Relaxed surfaces of Hf2TeBr2 (P63/mmc)

Miller indices refer to the conventional cell with roughly a = 3.6 Å, c = 22.0 Å. A slab's termination, or an adsorbate's site, needn't be the most stable one. Unless it was free, the lattice is the bulk crystal's, which may come from another functional.

A (0001) slab (4 Br, 4 Hf and 2 Te atoms), relaxed in r2SCAN:
10
Lattice="3.6278 0 0 -1.8139 3.1418 0 0 0 33.471" pbc="T T F"
Br 1.814 1.047 7.5
Hf 0 2.095 9.313
Te 1.814 1.047 11.242
Hf 0 2.095 13.171
Br 1.814 1.047 14.984
Br 0 2.095 18.487
Hf 1.814 1.047 20.3
Te 0 2.095 22.229
Hf 1.814 1.047 24.158
Br 0 2.095 25.971
